Relaxed crystal structures

CaLaFeO4 (P4/nmm), relaxed in r2SCAN+U+rVV10:
{"group": "P4/nmm", "origin": 2, "cell": {"a": 3.801, "c": 12.587}, "sites": [["Ca", "2c", 0.25, 0.25, 0.1005], ["La", "2c", 0.25, 0.25, 0.3862], ["Fe", "2c", 0.25, 0.25, 0.7726], ["O", "2c", 0.25, 0.25, 0.9246], ["O", "4f", 0.75, 0.25, 0.2504], ["O", "2c", 0.25, 0.25, 0.5731]]}

NaLaFeO4 (P4/nmm), relaxed in r2SCAN+U+rVV10:
{"group": "P4/nmm", "origin": 2, "cell": {"a": 3.776, "c": 12.496}, "sites": [["Na", "2c", 0.25, 0.25, 0.0915], ["La", "2c", 0.25, 0.25, 0.3848], ["Fe", "2c", 0.25, 0.25, 0.7713], ["O", "2c", 0.25, 0.25, 0.91], ["O", "4f", 0.75, 0.25, 0.2546], ["O", "2c", 0.25, 0.25, 0.5779]]}

KLaFeO3Br (P4/nmm), relaxed in r2SCAN+U+rVV10:
{"group": "P4/nmm", "origin": 2, "cell": {"a": 3.958, "c": 15.989}, "sites": [["K", "2c", 0.25, 0.25, 0.0755], ["La", "2c", 0.25, 0.25, 0.3217], ["Fe", "2c", 0.25, 0.25, 0.7997], ["O", "2c", 0.25, 0.25, 0.9099], ["O", "4f", 0.75, 0.25, 0.2419], ["Br", "2c", 0.25, 0.25, 0.5773]]}

TlBiFeO3Br (P4/nmm), relaxed in r2SCAN+U+rVV10:
{"group": "P4/nmm", "origin": 2, "cell": {"a": 3.847, "c": 16.91}, "sites": [["Tl", "2c", 0.25, 0.25, 0.0687], ["Bi", "2c", 0.25, 0.25, 0.3259], ["Fe", "2c", 0.25, 0.25, 0.7907], ["O", "2c", 0.25, 0.25, 0.8964], ["O", "4f", 0.75, 0.25, 0.2506], ["Br", "2c", 0.25, 0.25, 0.579]]}

Pb2FeO3Br (P4/nmm), relaxed in r2SCAN+U+rVV10:
{"group": "P4/nmm", "origin": 2, "cell": {"a": 3.952, "c": 15.235}, "sites": [["Pb", "2c", 0.25, 0.25, 0.0874], ["Pb", "2c", 0.25, 0.25, 0.3261], ["Fe", "2c", 0.25, 0.25, 0.802], ["O", "2c", 0.25, 0.25, 0.9278], ["O", "4f", 0.75, 0.25, 0.2184], ["Br", "2c", 0.25, 0.25, 0.5842]]}

TlBiFeO3Cl (P4/nmm), relaxed in r2SCAN+U+rVV10:
{"group": "P4/nmm", "origin": 2, "cell": {"a": 3.825, "c": 16.206}, "sites": [["Tl", "2c", 0.25, 0.25, 0.0727], ["Bi", "2c", 0.25, 0.25, 0.3449], ["Fe", "2c", 0.25, 0.25, 0.7778], ["O", "2c", 0.25, 0.25, 0.8881], ["O", "4f", 0.75, 0.25, 0.2659], ["Cl", "2c", 0.25, 0.25, 0.57]]}
